Relaxed surfaces of Al23B50 (P-1)

Miller indices refer to the conventional cell with roughly a = 6.1 Å, b = 10.2 Å, c = 10.2 Å, alpha = 95.8°, beta = 96.8°, gamma = 95.7°. A slab's termination, or an adsorbate's site, needn't be the most stable one. Unless it was free, the lattice is the bulk crystal's, which may come from another functional.

A (10-3) slab (92 Al and 200 B atoms), relaxed in r2SCAN with the first 116 atoms held:
292
Lattice="10.2108 0 0 -2.7483 19.6713 0 0 0 27.0881" pbc="T T F"
B 9.924 0.451 11.184
Al 2.023 0.834 11.237
Al 2.3 13.152 11.179
B 4.689 13.569 11.198
B 4.377 1.187 11.303
B 6.858 7.743 11.302
Al -0.937 8.057 11.331
B 1.319 8.468 11.426
B 3.804 15.024 11.428
Al 6.137 15.492 11.468
B 3.507 2.649 11.559
B -1.722 15.763 11.565
Al 5.891 3.021 11.662
B 8.169 3.387 11.676
B 0.448 9.952 11.688
Al 2.706 10.349 11.781
B 5.118 10.674 11.809
B 7.607 17.233 11.811
B 7.297 4.853 11.924
Al -0.29 17.587 11.885
B 2.049 17.965 11.923
Al -0.579 5.218 11.991
B 1.756 5.584 12.058
B 4.256 12.143 12.059
Al 6.595 12.521 12.097
Al 6.347 0.088 12.2
B -1.302 12.875 12.17
B 1.186 19.434 12.173
B 8.605 0.485 12.294
B 0.884 7.05 12.306
Al 3.162 7.416 12.32
B 5.546 7.788 12.423
B 8.027 14.345 12.417
Al 0.168 14.616 12.513
B 7.735 1.969 12.556
B 2.501 15.084 12.554
Al -0.221 2.379 12.651
B 2.195 2.694 12.68
B 4.676 9.25 12.679
Al 7.03 9.603 12.745
B -0.87 9.985 12.797
B 1.616 16.54 12.784
Al 4.005 16.957 12.803
B 1.339 4.163 12.944
B 6.292 17.272 12.927
Al 3.658 4.533 12.976
B 5.983 4.895 13.044
B 8.466 11.451 13.044
B 2.934 12.185 13.173
B 5.418 18.741 13.172
Al -2.505 19.096 13.19
B 5.099 6.367 13.285
B -0.136 19.479 13.28
Al 7.472 6.631 13.38
B -0.417 7.105 13.441
B 2.059 13.654 13.422
B 1.748 1.269 13.544
Al 4.374 14.029 13.485
B 6.726 14.387 13.544
Al 4.101 1.626 13.603
B 8.891 8.551 13.647
B 6.416 2.002 13.666
Al 1.002 9.024 13.708
B 3.375 9.288 13.803
B 5.862 15.848 13.808
B 5.541 3.471 13.915
Al -1.979 16.231 13.898
B 0.309 16.586 13.916
B 0.009 4.205 14.044
B 2.491 10.761 14.044
Al 4.816 11.122 14.112
B 7.136 11.492 14.144
B -0.566 18.055 14.161
B 9.345 5.67 14.291
Al 1.444 6.053 14.343
Al 1.721 18.37 14.285
B 4.11 18.787 14.304
B 3.798 6.405 14.409
B 6.279 12.961 14.409
Al -1.515 13.276 14.437
B 5.973 0.571 14.534
B 0.74 13.686 14.532
Al 8.307 1.039 14.575
B 0.448 1.311 14.671
B 2.929 7.867 14.665
Al 5.313 8.239 14.768
B 7.59 8.605 14.782
B -0.131 15.171 14.794
B 9.776 2.78 14.918
Al 2.127 15.567 14.888
B 4.54 15.892 14.915
Al 1.88 3.134 14.991
B 4.218 3.512 15.029
B 6.718 10.071 15.03
Al -1.158 10.437 15.097
B 1.178 10.803 15.164
B 3.677 17.362 15.165
Al 6.016 17.74 15.204
B 3.356 4.982 15.279
Al 5.768 5.307 15.307
B -1.88 18.093 15.277
B 8.026 5.703 15.4
B 0.305 12.268 15.412
Al 2.583 12.634 15.426
B 4.967 13.006 15.529
B 7.448 19.563 15.523
Al 2.337 0.163 15.62
B 4.671 0.631 15.66
B 7.156 7.188 15.662
Al -0.8 7.598 15.757
B 1.616 7.912 15.786
B 4.098 14.469 15.785
B 3.786 2.087 15.89
Al 6.174 2.504 15.909
Al 6.451 14.821 15.851
B -1.449 15.204 15.904
B 4.27 1.816 7.145
B 3.385 3.165 7.316
Al 5.616 3.528 7.41
B -2.068 16.366 7.443
B 8.002 3.998 7.503
B 7.498 17.785 7.574
B 7.111 5.366 7.655
Al -0.526 18.201 7.674
B 1.829 18.539 7.702
B 3.688 0.294 7.794
Al 5.993 0.603 7.768
Al -0.775 5.75 7.781
B 1.47 6.2 7.833
B -1.43 13.431 7.975
B 7.879 14.827 8.012
B 8.33 1.106 8.054
Al 9.776 2.822 8.079
Al 3.333 5.154 8.127
B 0.665 7.558 8.118
B 1.892 3.255 8.245
Al 2.85 7.934 8.197
B 5.291 8.415 8.159
Al -0.093 15.135 8.166
B 7.514 2.537 8.262
Al 7.172 7.397 8.333
B 2.249 15.666 8.328
Al 3.663 17.428 8.329
B 4.475 9.805 8.423
B 1.317 17.074 8.427
B 1.064 4.696 8.548
Al 6.701 10.166 8.506
B 5.956 17.863 8.503
Al 10.118 0.029 8.602
B -1.142 10.569 8.578
Al 0.296 12.306 8.611
B 5.688 5.473 8.65
B 8.185 11.989 8.681
B 5.128 19.315 8.77
B 2.323 0.378 8.93
B 4.823 6.907 8.894
B 2.649 12.815 8.943
Al 4.058 14.61 8.949
B -0.787 7.649 9.042
Al 0.699 9.537 9.036
B 1.444 1.82 9.148
Al 4.519 11.836 9.144
B 1.797 14.233 9.108
B 6.396 14.942 9.101
Al 3.748 2.2 9.263
B 8.578 9.093 9.288
B 5.538 16.397 9.341
B 6.179 2.593 9.397
B 3.074 9.889 9.441
B 5.31 4.05 9.639
Al 7.726 16.847 9.57
B 0.027 17.156 9.636
Al 7.622 4.416 9.691
B -0.243 4.777 9.738
B 2.194 11.331 9.65
B 6.809 12.044 9.786
B -0.814 18.632 9.892
Al 1.494 18.995 9.882
B 3.813 19.346 9.927
B 9.07 6.224 9.977
B 5.953 13.511 10.007
B 3.542 6.977 10.103
Al 8.236 13.866 10.078
B 5.697 1.151 10.188
B 0.443 14.264 10.216
Al 8.057 1.424 10.269
B 0.176 1.885 10.343
B 2.668 8.451 10.363
Al 4.979 8.815 10.407
B 9.494 3.33 10.548
Al 1.627 3.819 10.54
B 7.315 9.163 10.485
B -0.417 15.73 10.468
Al 1.924 16.09 10.511
B 4.256 16.461 10.541
B 3.96 4.082 10.697
B 6.449 10.638 10.746
Al -1.402 11.01 10.798
B 0.881 11.372 10.812
B 3.374 17.923 10.782
Al 5.419 5.929 10.935
B -2.169 18.663 10.94
B 3.087 5.545 10.95
B 7.718 6.276 11.04
B 0.014 12.837 11.064
B 8.465 2.821 16.033
B 0.756 9.38 16.049
B 5.385 10.112 16.143
Al 3.052 9.727 16.151
B -2.307 16.673 16.153
B 7.596 4.286 16.277
Al -0.327 4.656 16.3
B 2.02 5.014 16.346
B 2.359 17.4 16.292
B 4.506 11.574 16.39
Al 6.843 11.836 16.545
B -1.02 12.321 16.539
B 1.497 18.868 16.531
B 1.157 6.491 16.605
Al 3.805 19.237 16.569
B 6.131 19.597 16.598
Al 3.496 6.839 16.684
B 5.806 7.205 16.726
B -1.922 13.76 16.744
Al 0.415 14.209 16.813
B 8.023 1.385 16.855
B 2.772 14.5 16.889
Al 0.225 1.81 16.953
B 4.93 8.68 16.99
B 2.548 2.154 17.1
B -0.595 9.428 17.113
B 1.935 15.987 17.153
Al 4.256 16.332 17.213
B 6.564 16.708 17.236
B 1.677 3.608 17.334
B -1.496 10.875 17.347
B 6.287 4.325 17.442
Al 0.847 11.24 17.402
B 3.155 11.609 17.45
B 5.707 18.165 17.474
B 5.403 5.766 17.649
B 2.286 13.07 17.696
B 0.215 18.949 17.693
B -0.104 6.56 17.802
Al 4.724 13.454 17.824
Al -2.052 18.486 17.825
B 7.022 13.826 17.932
B 2.1 0.706 17.985
B 6.685 1.418 17.988
Al 3.964 3.815 18
B -0.949 8.003 18.049
Al 4.441 1.051 18.134
Al 7.782 6.106 18.073
B 5.843 2.842 18.157
B 3.643 8.749 18.194
B 6.167 15.278 18.183
Al -1.644 15.707 18.302
B 0.62 16 18.315
B -0.164 17.441 18.261
Al 8.213 3.314 18.424
B 2.778 10.186 18.438
B 0.313 3.678 18.458
B -0.584 5.08 18.536
B 7.406 10.952 18.533
Al 1.773 5.499 18.595
B 4.007 5.855 18.674
Al 2.096 17.897 18.719
B 4.41 18.245 18.672
Al 8.626 0.439 18.839
Al 1.3 8.268 18.758
B 6.574 12.394 18.838
B 0.945 13.136 18.837
B 3.489 19.656 18.762
B 0.632 0.809 18.862
B 3.18 7.241 18.932
Al 5.625 7.717 18.893
Al 5.137 10.493 18.946
B 7.81 8.094 18.971
Al -1.32 12.856 19
B 0.096 14.568 19.018
B -0.255 2.143 19.081
B 7.001 9.451 19.255
Al -0.966 9.91 19.309
Al 2.478 15.038 19.299
B 4.75 15.334 19.283
B 1.353 10.299 19.439
B 3.869 16.767 19.375
Al 6.182 17.078 19.527
B 0.463 11.67 19.589
Al 2.839 12.123 19.685
B 5.085 12.478 19.766
B 4.192 13.824 19.942

A (10-1) slab (46 Al and 100 B atoms), relaxed in r2SCAN with the first 56 atoms held:
146
Lattice="10.2108 0 0 -1.5908 11.1297 0 0 0 25.3325" pbc="T T F"
B 8.333 10.22 10.62
B 0.162 0.756 10.715
Al 9.389 5.476 10.699
B 1.027 4.097 10.85
B 1.466 5.761 10.912
Al 0.432 10.509 10.877
Al 3.285 4.374 11.149
B 2.344 9.098 11.055
B 2.786 10.764 11.129
B 5.255 2.961 11.281
Al 4.756 9.352 11.26
B 5.697 4.628 11.354
Al 7.609 3.217 11.532
B 6.575 7.964 11.498
B 7.014 9.629 11.559
B 9.47 1.84 11.694
Al 8.863 8.249 11.71
B -0.292 3.505 11.789
B 0.592 6.843 11.935
Al 1.581 2.199 12.009
B 1.021 8.516 11.999
B 3.507 0.705 12.157
B 3.954 2.365 12.234
Al 2.879 7.035 12.214
B 4.835 5.707 12.381
Al 5.891 0.956 12.45
B 5.267 7.371 12.463
Al 7.173 6 12.624
B 6.144 10.714 12.605
B 8.169 1.252 12.666
B 9.045 4.583 12.812
B -0.723 6.252 12.882
Al 8.399 11.002 12.913
B 0.157 9.581 13.034
B 2.195 0.117 13.112
B 3.07 3.452 13.257
B 3.513 5.12 13.328
Al 2.51 9.845 13.282
Al 5.395 3.714 13.515
B 4.383 8.45 13.466
B 4.825 10.122 13.544
B 7.297 2.33 13.69
B 7.714 4.004 13.748
Al 6.716 8.816 13.761
Al 9.632 2.596 13.95
B 8.606 7.335 13.907
B -1.143 8.987 13.992
Al 0.747 7.506 14.139
B 1.339 1.188 14.152
B 1.756 2.862 14.21
Al 3.658 1.477 14.385
B 2.638 6.2 14.356
B 3.08 7.871 14.434
B 5.541 0.072 14.571
B 5.983 1.739 14.643
Al 4.952 6.476 14.617
Al 5.152 9.414 6.986
Al 2.642 10.056 7.223
B 6.88 8.109 7.349
B 7.273 9.697 7.429
Al -1.201 8.406 7.562
B 1.124 8.61 7.642
B 0.854 6.983 7.714
B 3.644 0.918 7.785
B 4.172 2.432 7.934
Al 3.033 7.222 7.89
B 5.401 7.482 8.01
Al 5.946 1.133 8.138
B 5.002 5.883 8.081
B 6.275 10.922 8.141
Al 7.323 6.175 8.22
B 8.324 1.367 8.367
Al 8.58 11.108 8.421
Al 5.615 3.894 8.514
B 9.254 4.761 8.544
Al 1.301 4.989 8.584
B -0.51 6.364 8.56
B 2.304 0.251 8.688
B 0.313 9.748 8.664
Al -0.359 2.752 8.941
B 3.238 3.611 8.853
B 3.693 5.237 8.966
B 4.466 8.634 9.027
B 4.898 10.28 9.105
B 7.43 2.498 9.294
B 7.869 4.147 9.347
B 8.799 7.463 9.585
B 1.427 1.367 9.701
B 1.856 3.025 9.743
B -0.969 9.124 9.67
Al 0.926 7.812 9.816
Al 3.717 1.585 9.955
B 2.805 6.343 10
B 3.231 8.008 10.056
B 5.707 0.222 10.226
Al 5.164 6.657 10.201
B 6.146 1.887 10.31
Al 8.044 0.425 10.417
B 7.015 5.213 10.429
B 7.459 6.873 10.484
B 6.856 5.083 14.783
B 7.29 6.742 14.86
Al 9.266 5.303 14.992
B 8.183 10.076 15.024
B 0.032 0.595 15.09
B 0.868 3.949 15.166
B 1.29 5.61 15.235
Al 0.295 10.34 15.28
Al 3.202 4.215 15.441
B 2.171 8.956 15.412
B 2.589 10.619 15.455
Al 4.555 9.273 15.634
B 5.128 2.821 15.715
B 5.569 4.472 15.786
B 6.38 7.842 15.827
B 6.836 9.486 15.91
Al 8.841 8.047 16.116
B 9.42 1.677 16.166
B -0.399 3.32 16.206
Al 7.447 3.029 16.297
B 0.503 6.681 16.397
B 3.339 0.585 16.54
B 0.934 8.32 16.472
B 3.791 2.209 16.642
Al 5.799 0.841 16.804
B 4.682 5.575 16.799
B 5.078 7.209 16.825
B 8.025 1.035 16.879
Al 1.408 1.908 16.933
B 5.99 10.584 17.012
B 8.884 4.459 17.089
Al 7.061 5.742 17.124
Al 2.745 6.95 17.081
Al 1.038 4.69 17.335
B -0.857 6.045 17.337
Al 8.329 10.807 17.263
B 0.443 11.051 17.428
B 2.844 3.39 17.514
B 0.038 9.449 17.517
B 3.26 4.936 17.578
Al 2.401 9.761 17.584
B 4.212 8.386 17.728
B 4.603 9.978 17.779
Al 6.557 8.56 17.954
B 8.344 7.251 18.098
B 8.771 8.815 18.171

A (001) slab (46 Al and 100 B atoms), relaxed in r2SCAN:
146
Lattice="6.1005 0 0 -0.9688 10.1648 0 0 0 34.2004" pbc="T T F"
B 0.318 5.958 7.146
Al 3.892 5.639 7.424
B 1.649 5.179 7.494
B 4.05 7.824 7.593
Al 1.839 7.559 7.693
B -0.538 7.168 7.794
Al -0.411 9.554 7.923
B 1.789 9.776 7.872
Al 4.484 1.301 8.311
B 0.576 1.591 8.252
Al 2.273 3.215 8.252
B 3.312 9.166 8.265
B 4.44 3.581 8.591
B 2.09 0.947 8.697
B 2.325 5.643 9.048
B -0.147 2.905 9.078
Al -0.026 5.187 9.192
B 0.151 7.651 9.383
B 3.764 4.856 9.546
B 4.074 9.665 9.77
B 1.581 6.897 9.931
Al 1.8 9.22 10.058
B 2.821 1.465 10.201
B -0.59 8.896 10.292
Al 0.527 1.1 10.45
B 0.603 3.425 10.597
B 4.294 0.734 10.708
Al 4.368 3.049 10.83
B 4.526 5.406 10.994
B 2.073 2.695 11.138
Al 2.206 5.065 11.198
B 2.318 7.402 11.41
Al -0.074 7.05 11.548
B -0.122 4.653 11.558
B 0.156 9.417 11.778
B 3.786 6.661 11.935
Al 3.918 9.026 12.035
B 5.009 1.216 12.206
B 1.572 8.639 12.361
Al 2.754 0.837 12.522
B 2.804 3.217 12.61
B 0.369 0.478 12.738
Al 0.468 2.777 12.894
B 0.62 5.192 13.017
B 4.274 2.466 13.148
Al 4.399 4.814 13.257
B 4.513 7.156 13.425
B 2.085 4.459 13.551
Al 2.195 6.834 13.657
B 2.329 9.167 13.819
B -0.114 6.443 13.95
Al -0.061 8.869 14.078
B 1.094 0.983 14.221
B 3.792 8.426 14.349
B 5.012 2.986 14.62
B 2.584 0.261 14.749
Al 2.757 2.542 14.871
B 2.819 4.977 15.023
B 0.38 2.248 15.153
Al 0.512 4.588 15.292
B 0.624 6.962 15.425
B 4.286 4.248 15.554
Al 4.405 6.607 15.709
B 4.525 8.94 15.83
B 2.091 6.236 15.947
Al 2.242 8.629 16.06
B 3.305 0.77 16.231
Al 0.92 0.4 16.425
B -0.11 8.196 16.375
B 1.121 2.764 16.63
B 4.77 0.028 16.77
Al 4.886 2.34 16.824
B 5.026 4.754 17.021
B 2.565 2.014 17.179
Al 2.705 4.429 17.376
B 2.821 6.74 17.43
B 0.369 4.004 17.57
Al 0.57 6.368 17.775
B 0.632 8.737 17.826
B 4.286 5.998 17.969
Al 4.38 8.304 18.14
B 5.5 0.532 18.254
B 2.097 7.993 18.371
Al 3.186 0.161 18.491
B 3.305 2.52 18.646
B -0.102 9.971 18.776
Al 0.979 2.18 18.909
B 1.111 4.52 19.048
B 4.772 1.791 19.178
Al 4.834 4.226 19.329
B 5.007 6.507 19.452
B 2.578 3.782 19.58
B 2.83 8.507 19.852
B 0.396 5.785 19.979
Al 0.582 8.064 20.122
B 1.604 0.325 20.25
B 4.293 7.765 20.382
Al 4.427 10.099 20.543
B 5.506 2.309 20.65
B 2.109 9.777 20.775
Al 3.192 1.954 20.943
B 3.317 4.302 21.052
B 0.87 1.576 21.183
Al 1.022 3.991 21.306
B 1.122 6.29 21.463
B 4.787 3.551 21.591
Al 4.837 5.931 21.679
B 5.05 8.294 21.839
B 2.582 5.552 21.995
Al 2.704 7.906 22.165
B 3.805 0.107 22.266
B 0.366 7.515 22.422
B 1.613 2.115 22.643
Al 0.596 9.883 22.653
B 4.304 9.53 22.79
Al 5.385 1.703 23.003
B 5.518 4.073 23.062
B 3.065 1.362 23.206
Al 3.223 3.719 23.37
B 3.296 6.034 23.492
B 0.887 3.343 23.603
Al 0.963 5.669 23.751
B 1.112 8.037 23.908
B 4.77 5.303 23.999
Al 4.822 7.713 24.143
B 5.041 10.036 24.269
B 2.548 7.268 24.43
B 3.827 1.912 24.654
B 0.371 9.282 24.818
Al 1.516 1.581 25.008
B 1.637 3.864 25.122
B 5.266 1.125 25.152
B 5.501 5.821 25.504
B 3.151 3.187 25.609
Al 5.318 3.553 25.949
B 0.914 5.177 25.948
Al 3.106 5.467 25.889
B 3.31 7.767 25.936
B 4.833 7.157 26.328
Al 0.932 7.378 26.277
B 1.059 9.765 26.406
Al 4.783 9.374 26.508
B 2.572 9.108 26.607
B 5.941 1.589 26.706
Al 3.699 1.129 26.777
B 1.173 0.811 27.055

A (01-2) slab (69 Al and 150 B atoms), relaxed in r2SCAN with the first 91 atoms held:
219
Lattice="6.1005 0 0 -2.9492 21.6743 0 0 0 28.244" pbc="T T F"
B 2.321 5.159 11.186
Al 3.967 3.382 11.269
B -1.846 16.773 11.283
B 0.598 11.739 11.358
B 5.492 1.67 11.494
B -1.118 18.308 11.547
B 0.117 3.214 11.744
B 3.776 8.243 11.679
Al 1.677 1.496 11.847
Al 0.49 16.533 11.766
B 4.494 9.791 11.925
B 2.057 14.82 11.86
Al 0.052 8.112 12.064
B 2.788 16.363 12.114
B 0.343 21.399 12.054
B 4.025 1.259 12.319
B 1.581 6.288 12.253
Al -1.797 14.633 12.344
B -0.154 12.882 12.412
B 2.309 7.838 12.497
Al 2.662 21.22 12.474
Al 3.91 6.108 12.642
B -1.851 19.449 12.615
B 0.594 14.416 12.678
B 5.489 4.347 12.828
Al 2.183 12.671 12.84
B -1.124 20.995 12.853
B 3.771 10.926 13.003
Al 0.456 19.234 13.039
B 0.116 5.894 13.066
Al 1.703 4.123 13.207
B 2.056 17.505 13.183
Al 0.062 10.71 13.337
B -1.581 12.46 13.268
B 3.289 2.409 13.362
B 2.784 19.054 13.428
B 4.022 3.944 13.627
B 1.577 8.979 13.567
Al -1.788 17.231 13.616
Al 5.638 2.172 13.834
B 2.308 10.523 13.82
B -0.129 15.551 13.755
B 1.097 0.454 13.936
Al 3.875 8.809 13.914
B 0.589 17.099 14.002
B -0.618 7.034 14.134
B 1.823 1.998 14.187
B 3.767 13.603 14.322
Al 3.347 0.286 14.412
B 0.111 8.57 14.398
Al 1.7 6.841 14.544
B 2.044 20.183 14.494
B -1.615 15.15 14.569
B 3.286 5.087 14.689
Al 0.056 13.47 14.702
B 5.733 0.051 14.758
B 4.019 6.629 14.942
B 1.584 11.646 14.912
Al -1.736 20.059 14.96
Al -0.506 4.873 15.127
B 2.305 13.198 15.142
B -0.151 18.241 15.072
B 1.091 3.141 15.258
Al 3.902 11.467 15.273
B 0.598 19.772 15.327
Al 2.184 17.955 15.44
B 1.813 4.693 15.488
B -0.623 9.71 15.457
B 3.764 16.288 15.642
Al 3.34 2.87 15.698
B 0.111 11.252 15.71
B 5.011 1.189 15.831
Al 1.696 9.498 15.855
B -1.597 17.83 15.905
B 3.286 7.77 16.002
Al 0.049 16.054 15.988
B -0.371 2.736 16.077
B 1.574 14.341 16.213
B 4.014 9.305 16.266
B -0.142 20.914 16.397
Al -0.478 7.53 16.485
B 2.299 15.885 16.463
B 3.526 0.788 16.644
B 1.088 5.816 16.579
Al 3.859 14.167 16.565
B 1.819 7.36 16.833
B -0.626 12.396 16.773
Al 2.235 20.783 16.783
B 0.107 13.93 17.038
B -2.337 18.959 16.972
Al 3.335 5.63 17.063
Al 4.621 3.771 7.069
Al 2.283 4.883 7.108
B -1.246 17.147 7.113
B -0.033 2.139 7.34
B -0.594 18.65 7.272
B 0.617 3.658 7.369
B 4.334 8.759 7.546
Al 0.893 16.972 7.476
B 2.604 15.259 7.676
B 3.266 16.81 7.733
B 3.811 0.23 7.781
Al 2.066 2.013 7.768
B -1.053 10.151 7.759
Al -1.278 15.06 7.763
Al 1.106 19.788 7.832
B 4.483 1.727 7.92
B 2.007 6.849 7.868
Al 0.448 8.52 7.896
Al 0.014 0.076 8.047
B 2.761 8.322 8.008
Al 4.281 6.581 8.239
B 0.406 13.37 8.219
B -1.345 19.931 8.2
Al 2.647 13.155 8.296
B -0.158 4.883 8.379
B 1.123 14.864 8.406
B -0.583 21.43 8.534
B 0.563 6.391 8.646
B 4.267 11.466 8.613
Al 0.555 11.28 8.729
B 2.493 18.017 8.771
B -1.088 12.954 8.899
B 3.75 2.911 9.03
B 3.226 19.56 9
B 2.054 9.504 9.167
Al -1.271 17.831 9.218
B 4.487 4.446 9.254
B 2.767 11.031 9.398
B 0.38 16.016 9.499
B 1.631 0.9 9.662
Al 4.258 9.337 9.698
B 1.091 17.563 9.721
Al 2.682 15.84 9.835
B 2.346 2.453 9.912
B -0.094 7.489 9.854
Al 3.977 0.754 9.982
B -1.833 14.092 9.991
B 0.649 9.031 10.089
Al 2.193 7.321 10.176
B -1.1 15.623 10.248
B 2.558 20.651 10.189
B 0.142 0.51 10.439
B 3.778 5.575 10.357
Al 0.482 13.86 10.404
B 2.063 12.144 10.55
Al -1.203 20.438 10.478
Al 0.083 5.222 10.569
B 4.53 7.097 10.629
B 0.347 18.715 10.746
B 2.793 13.683 10.779
Al 4.317 11.886 10.914
B 1.61 3.602 10.961
B 1.087 20.26 10.997
B -0.104 10.193 11.112
Al 2.635 18.527 11.068
B 4.968 3.883 17.129
B -1.62 20.512 17.205
B 3.261 10.458 17.32
Al 1.679 12.217 17.28
B -0.402 5.419 17.358
Al -0.035 18.793 17.424
B 1.551 17.035 17.533
B 4.002 11.991 17.57
B 2.799 1.921 17.715
Al 1.145 3.733 17.689
Al -0.531 10.287 17.772
B 2.284 18.572 17.768
B 1.072 8.515 17.886
Al -2.239 16.803 17.927
B 3.541 3.454 17.981
B -0.664 15.095 18.023
Al 5.173 1.771 18.115
B 1.786 10.064 18.137
B 0.569 0.014 18.216
Al 3.33 8.234 18.322
B 0.057 16.644 18.269
B 4.965 6.565 18.406
B 1.304 1.543 18.457
Al 1.737 14.792 18.529
Al -0.038 21.449 18.614
B -0.409 8.11 18.652
B 3.325 13.074 18.749
B 1.567 19.694 18.911
B 4.047 14.616 18.961
B 2.82 4.583 19.076
B 2.285 21.212 19.132
B 3.56 6.121 19.296
B 1.04 11.191 19.256
B -0.681 17.785 19.385
B 1.802 12.695 19.57
B 0.656 2.639 19.681
B -1.167 9.247 19.747
B 0.07 19.265 19.689
Al -2.323 19.43 19.712
B 1.355 4.16 19.926
Al 3.372 10.937 19.869
Al -0.658 12.843 19.87
B -0.442 10.733 19.958
B 3.279 15.804 20.028
Al 1.691 17.535 20.009
Al 3.027 2.456 20.059
B -2.15 17.324 20.112
B 4.532 0.725 20.27
Al 1.21 8.992 20.268
Al -0.451 15.637 20.274
Al 0.747 0.524 20.437
B 5.305 2.182 20.449
B 2.826 7.319 20.4
Al -0.858 7.016 20.548
B 3.46 8.855 20.485
B 1.032 13.975 20.474
B 1.684 15.471 20.636
B -0.706 20.571 20.585
B 2.982 0.277 20.777
B 0.592 5.379 20.941
B 1.24 6.905 20.966
Al 5.028 4.147 21.208
Al 2.688 5.272 21.248
